Relaxed structures from a DFT study of interstitial Si at the Si core of the Frank partial of vacancy type in SiC (P63mc)

They can include metastable forms and reference structures, such as a clean host or a free molecule. Learned potentials proposed many of the starting structures, and made any amorphous part.

The defect in the perfect supercell (C384Si385, charge +2), relaxed in r2SCAN:
769
Lattice="15.992 -20.1532 0 15.992 20.1532 0 0 0 12.3107" pbc="T T T"
C 16.055 -18.335 0.002
Si 17.803 -17.67 0.002
Si 14.217 -16.318 0.002
C 17.818 -15.752 0.002
Si 16.169 -14.986 0.002
C 10.662 -13.214 0.002
C 16.008 -13.173 0.002
C 21.326 -13.23 0.002
Si 14.217 -12.562 0.002
Si 19.559 -12.589 0.002
C 8.883 -10.698 0.002
C 14.216 -10.69 0.002
C 19.547 -10.7 0.002
Si 10.652 -10.059 0.002
Si 15.999 -10.059 0.002
Si 21.33 -10.077 0.002
C 10.661 -8.181 0.002
C 15.993 -8.182 0.002
C 21.324 -8.191 0.002
Si 7.106 -7.558 0.002
Si 17.774 -7.551 0.002
Si 23.103 -7.562 0.002
Si 12.437 -7.547 0.002
C 7.109 -5.665 0.002
C 12.439 -5.659 0.002
C 17.77 -5.661 0.002
C 23.1 -5.668 0.002
Si 26.652 -5.057 0.002
Si 5.332 -5.045 0.002
Si 10.661 -5.036 0.002
Si 15.994 -5.034 0.002
Si 21.325 -5.041 0.002
C 5.333 -3.156 0.002
C 10.663 -3.15 0.002
C 21.323 -3.154 0.002
C 26.649 -3.169 0.002
C 15.993 -3.15 0.002
Si 3.557 -2.532 0.002
Si 8.886 -2.521 0.002
Si 14.216 -2.518 0.002
Si 19.546 -2.521 0.002
Si 24.871 -2.537 0.002
C 3.556 -0.632 0.002
C 8.886 -0.627 0.002
C 14.216 -0.626 0.002
C 19.546 -0.627 0.002
C 24.868 -0.64 0.002
C 30.209 -0.647 0.002
Si 5.336 -0.009 0.002
Si 10.664 -0.003 0.002
Si 15.993 -0.002 0.002
Si 21.32 -0.006 0.002
Si 26.639 -0.04 0.002
C 5.335 1.884 0.002
C 10.663 1.885 0.002
C 15.993 1.885 0.002
C 21.323 1.884 0.002
C 26.633 1.861 0.002
Si 28.416 2.376 0.002
Si 7.116 2.514 0.002
Si 12.441 2.516 0.002
Si 17.768 2.515 0.002
Si 23.094 2.511 0.002
C 7.112 4.409 0.002
C 12.44 4.41 0.002
C 17.77 4.409 0.002
C 23.102 4.409 0.002
C 28.45 4.437 0.002
Si 5.344 5.036 0.002
Si 10.665 5.033 0.002
Si 15.992 5.033 0.002
Si 21.318 5.034 0.002
Si 26.61 5.065 0.002
C 10.663 6.921 0.002
C 15.993 6.92 0.002
C 21.324 6.922 0.002
Si 8.889 7.553 0.002
Si 14.216 7.551 0.002
Si 19.543 7.553 0.002
Si 24.86 7.567 0.002
C 8.885 9.446 0.002
C 14.216 9.445 0.002
C 19.547 9.446 0.002
Si 10.664 10.068 0.002
Si 15.993 10.067 0.002
Si 21.321 10.073 0.002
C 10.662 11.956 0.002
C 15.994 11.955 0.002
C 21.324 11.96 0.002
Si 12.439 12.583 0.002
Si 17.77 12.585 0.002
C 12.438 14.478 0.002
C 17.772 14.48 0.002
Si 15.994 15.095 0.002
C 15.995 16.987 0.002
Si 14.216 17.605 0.002
Si 16.014 20.087 0.002
C 15.095 -15.716 1.526
C 18.663 -13.226 1.543
Si 11.52 -12.559 1.549
C 11.545 -10.684 1.541
C 16.885 -10.685 1.545
C 22.212 -10.705 1.541
Si 7.99 -10.073 1.542
Si 13.324 -10.058 1.544
Si 18.669 -10.066 1.542
C 7.997 -8.189 1.541
C 13.327 -8.181 1.541
C 18.66 -8.185 1.541
C 23.989 -8.195 1.541
Si 9.77 -7.551 1.542
Si 20.44 -7.556 1.541
Si 25.766 -7.568 1.541
Si 15.105 -7.547 1.542
C 9.774 -5.661 1.541
C 15.105 -5.659 1.541
C 20.436 -5.664 1.541
C 25.764 -5.673 1.542
Si 7.996 -5.04 1.541
Si 13.328 -5.034 1.541
Si 18.66 -5.037 1.541
Si 23.988 -5.048 1.542
C 2.67 -3.163 1.542
C 7.998 -3.153 1.541
C 18.658 -3.151 1.541
C 23.987 -3.159 1.542
C 29.318 -3.167 1.542
C 13.328 -3.149 1.541
Si 6.222 -2.525 1.541
Si 11.551 -2.519 1.541
Si 16.881 -2.519 1.541
Si 22.21 -2.525 1.541
Si 27.536 -2.548 1.542
C 27.531 -0.652 1.541
C 6.221 -0.629 1.541
C 11.551 -0.626 1.541
C 16.881 -0.626 1.541
C 22.21 -0.63 1.541
Si 2.674 -0.018 1.544
Si 8 -0.005 1.541
Si 13.328 -0.002 1.541
Si 18.657 -0.003 1.541
Si 23.983 -0.012 1.542
C 2.678 1.88 1.548
C 7.999 1.884 1.541
C 13.328 1.885 1.541
C 18.658 1.884 1.541
C 23.986 1.882 1.542
Si 4.458 2.51 1.545
Si 9.777 2.515 1.541
Si 15.104 2.516 1.541
Si 20.432 2.514 1.541
Si 25.756 2.503 1.545
C 4.455 4.409 1.545
C 9.775 4.409 1.541
C 15.105 4.409 1.541
C 20.436 4.409 1.54
C 25.777 4.408 1.539
Si 8.003 5.034 1.542
Si 13.328 5.033 1.541
Si 18.655 5.033 1.541
Si 23.979 5.036 1.54
C 7.998 6.921 1.541
C 13.328 6.92 1.541
C 18.659 6.921 1.541
C 23.989 6.924 1.541
Si 6.227 7.556 1.542
Si 11.552 7.551 1.541
Si 16.88 7.551 1.541
Si 22.205 7.556 1.541
C 11.551 9.445 1.541
C 16.882 9.445 1.541
C 22.212 9.448 1.541
Si 8 10.071 1.541
Si 13.328 10.066 1.541
Si 18.657 10.069 1.541
C 13.328 11.955 1.541
C 18.659 11.957 1.541
Si 15.105 12.582 1.541
Si 20.435 12.589 1.541
C 15.105 14.478 1.541
C 20.438 14.483 1.541
Si 13.327 15.095 1.541
Si 18.661 15.1 1.541
Si 16.886 17.605 1.545
Si 15.112 -17.778 1.551
Si 18.693 -15.112 1.557
C 13.319 -13.172 1.554
Si 16.906 -12.559 1.56
C 0.897 -0.652 1.55
Si 29.309 -0.067 1.557
C 29.29 1.818 1.591
Si 13.24 -14.985 1.689
C 16.004 -18.293 3.097
Si 17.78 -17.651 3.082
C 17.763 -15.745 3.071
Si 16.016 -15.088 3.114
C 10.658 -13.225 3.082
C 15.993 -13.214 3.079
C 21.326 -13.23 3.081
Si 14.223 -12.558 3.106
Si 19.559 -12.591 3.085
C 8.884 -10.7 3.08
C 14.218 -10.683 3.084
C 19.548 -10.701 3.081
Si 10.654 -10.064 3.085
Si 15.998 -10.058 3.085
Si 21.33 -10.077 3.081
C 10.661 -8.184 3.081
C 15.994 -8.18 3.081
C 21.324 -8.191 3.08
Si 7.106 -7.558 3.08
Si 17.773 -7.551 3.081
Si 23.103 -7.562 3.08
Si 12.436 -7.548 3.081
C 7.109 -5.665 3.08
C 12.439 -5.66 3.08
C 17.77 -5.661 3.08
C 23.1 -5.668 3.08
Si 26.653 -5.054 3.081
Si 5.332 -5.045 3.08
Si 10.661 -5.036 3.08
Si 15.994 -5.035 3.08
Si 21.324 -5.042 3.08
C 5.334 -3.156 3.08
C 10.663 -3.15 3.08
C 21.323 -3.154 3.08
C 26.651 -3.163 3.082
C 15.993 -3.15 3.08
Si 3.558 -2.531 3.081
Si 8.886 -2.521 3.08
Si 14.216 -2.518 3.08
Si 19.546 -2.521 3.08
Si 24.874 -2.531 3.081
C 30.214 -0.653 3.089
C 3.558 -0.633 3.082
C 8.886 -0.627 3.08
C 14.216 -0.626 3.08
C 19.546 -0.627 3.08
C 24.874 -0.633 3.081
Si 5.338 -0.009 3.081
Si 10.664 -0.003 3.08
Si 15.993 -0.002 3.08
Si 21.32 -0.006 3.08
Si 26.647 -0.019 3.082
C 5.337 1.882 3.083
C 10.663 1.885 3.08
C 15.993 1.885 3.079
C 21.322 1.884 3.08
C 26.642 1.88 3.085
Si 7.116 2.514 3.081
Si 12.441 2.516 3.08
Si 17.768 2.515 3.079
Si 23.093 2.512 3.081
Si 28.414 2.483 3.102
C 7.112 4.409 3.081
C 12.44 4.41 3.08
C 17.77 4.409 3.079
C 23.102 4.409 3.078
C 28.407 4.402 3.117
Si 5.344 5.035 3.084
Si 10.665 5.033 3.08
Si 15.992 5.033 3.079
Si 21.318 5.034 3.079
Si 26.622 5.042 3.096
C 10.663 6.921 3.08
C 15.993 6.92 3.079
C 21.323 6.922 3.08
Si 8.889 7.553 3.08
Si 14.216 7.551 3.08
Si 19.543 7.553 3.08
Si 24.864 7.562 3.083
C 8.885 9.446 3.08
C 14.216 9.444 3.08
C 19.547 9.446 3.08
Si 10.664 10.068 3.08
Si 15.993 10.067 3.08
Si 21.32 10.073 3.08
C 10.662 11.956 3.08
C 15.994 11.955 3.08
C 21.324 11.96 3.08
Si 12.439 12.583 3.08
Si 17.77 12.585 3.08
C 12.438 14.479 3.08
C 17.772 14.479 3.08
Si 15.994 15.094 3.081
C 15.995 16.983 3.083
Si 14.218 17.604 3.084
Si 16.001 20.112 3.09
Si 15.104 -17.652 4.623
C 15.1 -15.745 4.61
Si 13.325 -15.11 4.643
Si 18.665 -15.117 4.623
C 13.326 -13.224 4.62
C 18.659 -13.229 4.618
Si 11.543 -12.586 4.623
Si 16.892 -12.583 4.627
C 11.55 -10.697 4.619
C 16.882 -10.696 4.62
C 22.213 -10.705 4.619
Si 13.323 -10.061 4.623
Si 18.664 -10.071 4.62
C 7.996 -8.19 4.619
C 13.327 -8.182 4.62
C 18.659 -8.188 4.619
C 23.989 -8.194 4.619
Si 9.77 -7.553 4.62
Si 20.438 -7.557 4.619
Si 25.767 -7.567 4.619
Si 15.104 -7.548 4.62
C 9.774 -5.662 4.619
C 15.104 -5.659 4.619
C 20.435 -5.665 4.619
C 25.764 -5.672 4.619
Si 7.996 -5.04 4.619
Si 13.327 -5.034 4.619
Si 18.659 -5.038 4.619
Si 23.988 -5.047 4.619
C 2.669 -3.16 4.619
C 7.998 -3.153 4.619
C 18.658 -3.151 4.619
C 23.987 -3.157 4.619
C 29.318 -3.165 4.621
C 13.328 -3.149 4.619
Si 6.222 -2.525 4.619
Si 11.551 -2.518 4.619
Si 16.881 -2.519 4.619
Si 22.21 -2.525 4.619
Si 27.541 -2.535 4.619
C 0.895 -0.641 4.625
C 6.222 -0.629 4.619
C 11.551 -0.626 4.618
C 16.881 -0.626 4.618
C 22.21 -0.63 4.619
C 27.542 -0.634 4.618
Si 2.672 -0.014 4.62
Si 8.001 -0.005 4.619
Si 13.328 -0.002 4.619
Si 18.656 -0.003 4.619
Si 23.983 -0.01 4.62
Si 29.319 -0.022 4.621
C 2.669 1.881 4.62
C 8 1.884 4.62
C 13.328 1.885 4.618
C 18.657 1.884 4.618
C 23.983 1.882 4.62
C 29.32 1.879 4.626
Si 4.45 2.511 4.62
Si 9.778 2.515 4.619
Si 15.105 2.516 4.618
Si 20.43 2.514 4.618
Si 25.752 2.509 4.623
C 4.441 4.409 4.617
C 9.775 4.409 4.619
C 15.105 4.41 4.618
C 20.435 4.409 4.617
C 25.755 4.408 4.624
Si 8.002 5.034 4.62
Si 13.329 5.033 4.619
Si 18.655 5.033 4.618
Si 23.975 5.036 4.622
C 7.998 6.921 4.619
C 13.328 6.92 4.619
C 18.658 6.921 4.618
C 23.986 6.923 4.62
Si 6.227 7.556 4.62
Si 11.553 7.551 4.619
Si 16.88 7.551 4.618
Si 22.205 7.556 4.619
C 11.551 9.445 4.619
C 16.882 9.445 4.618
C 22.211 9.449 4.619
Si 8 10.071 4.619
Si 13.328 10.066 4.619
Si 18.657 10.069 4.619
Si 23.983 10.078 4.62
C 13.328 11.955 4.619
C 18.659 11.957 4.619
Si 15.104 12.582 4.619
Si 20.434 12.589 4.619
C 15.104 14.477 4.619
C 20.437 14.484 4.619
Si 13.326 15.097 4.62
Si 18.66 15.102 4.619
Si 16.885 17.613 4.621
C 15.994 -18.273 6.157
Si 17.775 -17.645 6.157
C 17.768 -15.745 6.157
Si 16.002 -15.115 6.157
C 10.66 -13.228 6.157
C 15.992 -13.227 6.157
C 21.324 -13.231 6.157
Si 14.218 -12.583 6.157
Si 19.555 -12.594 6.157
C 8.885 -10.702 6.157
C 14.216 -10.696 6.157
C 19.548 -10.703 6.157
Si 10.656 -10.07 6.157
Si 15.994 -10.066 6.157
Si 21.329 -10.078 6.157
C 10.661 -8.187 6.157
C 15.993 -8.184 6.157
C 21.324 -8.192 6.157
Si 7.106 -7.558 6.157
Si 17.772 -7.553 6.157
Si 23.102 -7.562 6.157
Si 12.436 -7.548 6.157
C 7.109 -5.666 6.157
C 12.439 -5.66 6.157
C 17.77 -5.662 6.157
C 23.099 -5.668 6.157
Si 26.653 -5.051 6.157
Si 5.332 -5.045 6.157
Si 10.661 -5.036 6.157
Si 15.994 -5.035 6.157
Si 21.324 -5.042 6.157
C 5.334 -3.156 6.157
C 10.663 -3.15 6.157
C 21.323 -3.154 6.157
C 26.653 -3.159 6.157
C 15.993 -3.15 6.157
Si 3.558 -2.53 6.157
Si 8.887 -2.521 6.157
Si 14.216 -2.518 6.157
Si 19.546 -2.521 6.157
Si 24.875 -2.529 6.157
C 3.558 -0.632 6.157
C 8.887 -0.627 6.157
C 14.216 -0.626 6.157
C 19.545 -0.628 6.157
C 24.876 -0.631 6.157
C 30.209 -0.637 6.157
Si 5.337 -0.008 6.157
Si 10.665 -0.003 6.157
Si 15.992 -0.002 6.157
Si 21.319 -0.006 6.157
Si 26.65 -0.013 6.157
C 5.334 1.883 6.157
C 10.664 1.885 6.157
C 15.993 1.885 6.157
C 21.319 1.883 6.157
C 26.651 1.883 6.157
Si 7.114 2.514 6.157
Si 12.441 2.516 6.157
Si 17.768 2.515 6.157
Si 23.09 2.513 6.157
Si 28.426 2.506 6.157
C 7.107 4.409 6.157
C 12.44 4.409 6.157
C 17.771 4.409 6.157
C 23.094 4.409 6.157
C 28.426 4.408 6.157
Si 5.336 5.034 6.157
Si 10.665 5.033 6.157
Si 15.992 5.033 6.157
Si 21.315 5.034 6.157
Si 26.643 5.038 6.157
C 10.663 6.921 6.157
C 15.993 6.92 6.157
C 21.322 6.922 6.157
Si 8.889 7.553 6.157
Si 14.216 7.551 6.157
Si 19.543 7.553 6.157
Si 24.869 7.56 6.157
C 8.886 9.446 6.157
C 14.217 9.444 6.157
C 19.547 9.446 6.157
Si 10.664 10.068 6.157
Si 15.993 10.067 6.157
Si 21.32 10.073 6.157
C 10.662 11.956 6.157
C 15.994 11.955 6.157
C 21.324 11.96 6.157
Si 12.439 12.583 6.157
Si 17.77 12.585 6.157
C 12.437 14.478 6.157
C 17.771 14.481 6.157
Si 15.993 15.098 6.157
C 15.993 16.989 6.157
Si 14.217 17.615 6.157
Si 15.995 20.135 6.157
Si 15.103 -17.652 7.692
C 15.099 -15.745 7.705
Si 13.325 -15.11 7.672
Si 18.665 -15.117 7.692
C 13.326 -13.224 7.694
C 18.659 -13.229 7.697
Si 11.543 -12.586 7.692
Si 16.892 -12.583 7.688
C 11.55 -10.697 7.696
C 16.882 -10.696 7.695
C 22.213 -10.705 7.696
Si 13.323 -10.061 7.691
Si 18.664 -10.071 7.695
C 7.996 -8.19 7.696
C 13.327 -8.182 7.695
C 18.659 -8.188 7.696
C 23.989 -8.194 7.696
Si 9.77 -7.553 7.695
Si 20.438 -7.557 7.696
Si 25.767 -7.567 7.696
Si 15.104 -7.548 7.695
C 9.774 -5.662 7.696
C 15.104 -5.659 7.696
C 20.435 -5.665 7.696
C 25.764 -5.672 7.695
Si 7.996 -5.04 7.696
Si 13.327 -5.034 7.696
Si 18.659 -5.038 7.696
Si 23.988 -5.047 7.696
C 2.669 -3.16 7.696
C 7.998 -3.153 7.696
C 18.658 -3.151 7.696
C 23.987 -3.157 7.695
C 29.318 -3.165 7.694
C 13.328 -3.149 7.696
Si 6.222 -2.525 7.696
Si 11.551 -2.518 7.696
Si 16.881 -2.519 7.696
Si 22.21 -2.525 7.696
Si 27.541 -2.535 7.696
C 0.895 -0.641 7.69
C 6.222 -0.629 7.696
C 11.551 -0.626 7.696
C 16.881 -0.626 7.696
C 22.21 -0.63 7.696
C 27.542 -0.634 7.696
Si 2.672 -0.014 7.695
Si 8.001 -0.005 7.696
Si 13.328 -0.002 7.696
Si 18.656 -0.003 7.696
Si 23.983 -0.01 7.695
Si 29.319 -0.022 7.693
C 2.669 1.882 7.695
C 7.999 1.884 7.695
C 13.328 1.885 7.696
C 18.657 1.884 7.696
C 23.983 1.882 7.694
C 29.32 1.879 7.688
Si 4.45 2.511 7.695
Si 9.778 2.515 7.696
Si 15.105 2.516 7.696
Si 20.43 2.514 7.696
Si 25.752 2.509 7.692
C 4.441 4.409 7.698
C 9.775 4.409 7.695
C 15.105 4.409 7.696
C 20.435 4.409 7.697
C 25.755 4.408 7.691
Si 8.002 5.034 7.695
Si 13.329 5.033 7.696
Si 18.655 5.033 7.697
Si 23.975 5.036 7.693
C 7.998 6.921 7.696
C 13.328 6.92 7.696
C 18.658 6.921 7.696
C 23.986 6.923 7.695
Si 6.227 7.556 7.695
Si 11.553 7.551 7.696
Si 16.88 7.551 7.696
Si 22.205 7.556 7.695
C 11.551 9.445 7.696
C 16.882 9.445 7.696
C 22.211 9.449 7.696
Si 8 10.071 7.696
Si 13.328 10.066 7.696
Si 18.657 10.069 7.696
Si 23.983 10.078 7.695
C 13.328 11.955 7.696
C 18.659 11.957 7.696
Si 15.104 12.582 7.696
Si 20.434 12.589 7.696
C 15.104 14.477 7.695
C 20.437 14.484 7.696
Si 13.326 15.097 7.695
Si 18.66 15.102 7.696
Si 16.885 17.613 7.693
C 16.004 -18.292 9.219
Si 17.78 -17.651 9.233
C 17.763 -15.745 9.244
Si 16.016 -15.088 9.201
C 10.658 -13.225 9.233
C 15.993 -13.214 9.236
C 21.326 -13.23 9.234
Si 14.223 -12.558 9.209
Si 19.559 -12.591 9.23
C 8.884 -10.7 9.234
C 14.218 -10.683 9.231
C 19.548 -10.701 9.234
Si 10.654 -10.064 9.23
Si 15.998 -10.057 9.229
Si 21.33 -10.077 9.234
C 10.661 -8.184 9.234
C 15.994 -8.18 9.234
C 21.324 -8.191 9.235
Si 7.106 -7.558 9.234
Si 17.773 -7.551 9.234
Si 23.103 -7.562 9.235
Si 12.436 -7.548 9.234
C 7.109 -5.666 9.235
C 12.439 -5.66 9.235
C 17.77 -5.661 9.235
C 23.1 -5.668 9.234
Si 26.653 -5.054 9.233
Si 5.332 -5.045 9.235
Si 10.661 -5.036 9.235
Si 15.994 -5.035 9.235
Si 21.324 -5.042 9.235
C 5.334 -3.156 9.235
C 10.663 -3.15 9.235
C 21.323 -3.154 9.235
C 26.651 -3.163 9.232
C 15.993 -3.15 9.235
Si 3.558 -2.531 9.234
Si 8.886 -2.521 9.235
Si 14.216 -2.518 9.235
Si 19.546 -2.521 9.235
Si 24.874 -2.531 9.234
C 30.214 -0.653 9.226
C 3.558 -0.633 9.233
C 8.886 -0.627 9.235
C 14.216 -0.626 9.235
C 19.546 -0.627 9.235
C 24.873 -0.633 9.234
Si 5.338 -0.009 9.234
Si 10.664 -0.003 9.235
Si 15.993 -0.002 9.235
Si 21.32 -0.006 9.234
Si 26.647 -0.019 9.233
C 5.337 1.882 9.232
C 10.663 1.885 9.235
C 15.993 1.885 9.235
C 21.322 1.884 9.235
C 26.642 1.88 9.23
Si 7.116 2.514 9.233
Si 12.441 2.516 9.235
Si 17.768 2.515 9.235
Si 23.093 2.512 9.234
Si 28.414 2.483 9.213
C 7.112 4.409 9.233
C 12.44 4.41 9.235
C 17.77 4.409 9.235
C 23.102 4.409 9.236
C 28.407 4.402 9.198
Si 5.344 5.035 9.23
Si 10.665 5.033 9.235
Si 15.992 5.033 9.235
Si 21.318 5.034 9.236
Si 26.622 5.042 9.219
C 10.663 6.921 9.235
C 15.993 6.92 9.235
C 21.323 6.922 9.235
Si 8.889 7.553 9.235
Si 14.216 7.551 9.235
Si 19.543 7.553 9.235
Si 24.864 7.562 9.232
C 8.885 9.446 9.235
C 14.216 9.444 9.235
C 19.547 9.446 9.235
Si 10.664 10.068 9.235
Si 15.993 10.067 9.235
Si 21.32 10.073 9.234
C 10.662 11.956 9.235
C 15.994 11.955 9.235
C 21.324 11.96 9.235
Si 12.439 12.583 9.235
Si 17.77 12.585 9.235
C 12.438 14.479 9.234
C 17.772 14.479 9.235
Si 15.994 15.094 9.233
C 15.995 16.983 9.232
Si 14.219 17.604 9.23
Si 16 20.112 9.225
Si 13.239 -14.985 10.626
C 29.289 1.818 10.723
Si 15.111 -17.778 10.765
C 15.095 -15.716 10.789
Si 18.693 -15.112 10.758
C 13.319 -13.172 10.761
C 18.663 -13.226 10.772
Si 11.52 -12.559 10.766
Si 16.906 -12.559 10.755
C 11.545 -10.684 10.773
C 16.885 -10.685 10.77
C 22.212 -10.705 10.774
Si 7.99 -10.073 10.772
Si 13.324 -10.058 10.77
Si 18.669 -10.066 10.772
C 7.997 -8.189 10.774
C 13.327 -8.181 10.774
C 18.66 -8.185 10.774
C 23.989 -8.195 10.774
Si 9.77 -7.551 10.773
Si 20.44 -7.556 10.774
Si 25.766 -7.568 10.773
Si 15.105 -7.547 10.773
C 9.774 -5.661 10.774
C 15.105 -5.659 10.774
C 20.436 -5.664 10.774
C 25.764 -5.673 10.773
Si 7.996 -5.04 10.774
Si 13.328 -5.034 10.774
Si 18.66 -5.037 10.774
Si 23.988 -5.048 10.773
C 2.67 -3.163 10.773
C 7.998 -3.153 10.774
C 18.658 -3.151 10.774
C 23.987 -3.159 10.773
C 29.318 -3.167 10.772
C 13.328 -3.149 10.774
Si 6.222 -2.525 10.774
Si 11.551 -2.519 10.774
Si 16.881 -2.519 10.774
Si 22.21 -2.525 10.773
Si 27.536 -2.548 10.773
C 0.897 -0.652 10.764
C 27.531 -0.652 10.773
C 6.221 -0.629 10.774
C 11.551 -0.626 10.774
C 16.881 -0.626 10.774
C 22.21 -0.63 10.773
Si 29.309 -0.067 10.757
Si 2.674 -0.018 10.771
Si 8 -0.005 10.774
Si 13.328 -0.002 10.774
Si 18.657 -0.003 10.774
Si 23.983 -0.012 10.773
C 2.678 1.881 10.767
C 7.999 1.884 10.774
C 13.328 1.885 10.774
C 18.658 1.884 10.774
C 23.986 1.882 10.773
Si 4.458 2.51 10.77
Si 9.777 2.515 10.774
Si 15.104 2.516 10.774
Si 20.432 2.514 10.774
Si 25.756 2.503 10.77
C 4.455 4.409 10.77
C 9.775 4.409 10.774
C 15.105 4.409 10.774
C 20.436 4.409 10.774
C 25.777 4.408 10.776
Si 8.003 5.034 10.773
Si 13.328 5.033 10.774
Si 18.655 5.033 10.774
Si 23.979 5.036 10.775
C 7.998 6.921 10.774
C 13.328 6.92 10.774
C 18.659 6.921 10.774
C 23.989 6.924 10.774
Si 6.227 7.556 10.773
Si 11.552 7.551 10.774
Si 16.88 7.551 10.774
Si 22.205 7.556 10.773
C 11.551 9.445 10.774
C 16.882 9.445 10.774
C 22.212 9.448 10.774
Si 8 10.071 10.774
Si 13.328 10.066 10.774
Si 18.657 10.069 10.774
C 13.328 11.955 10.774
C 18.659 11.957 10.774
Si 15.105 12.582 10.774
Si 20.435 12.589 10.774
C 15.105 14.478 10.774
C 20.438 14.483 10.774
Si 13.327 15.095 10.773
Si 18.661 15.1 10.774
Si 16.886 17.605 10.769
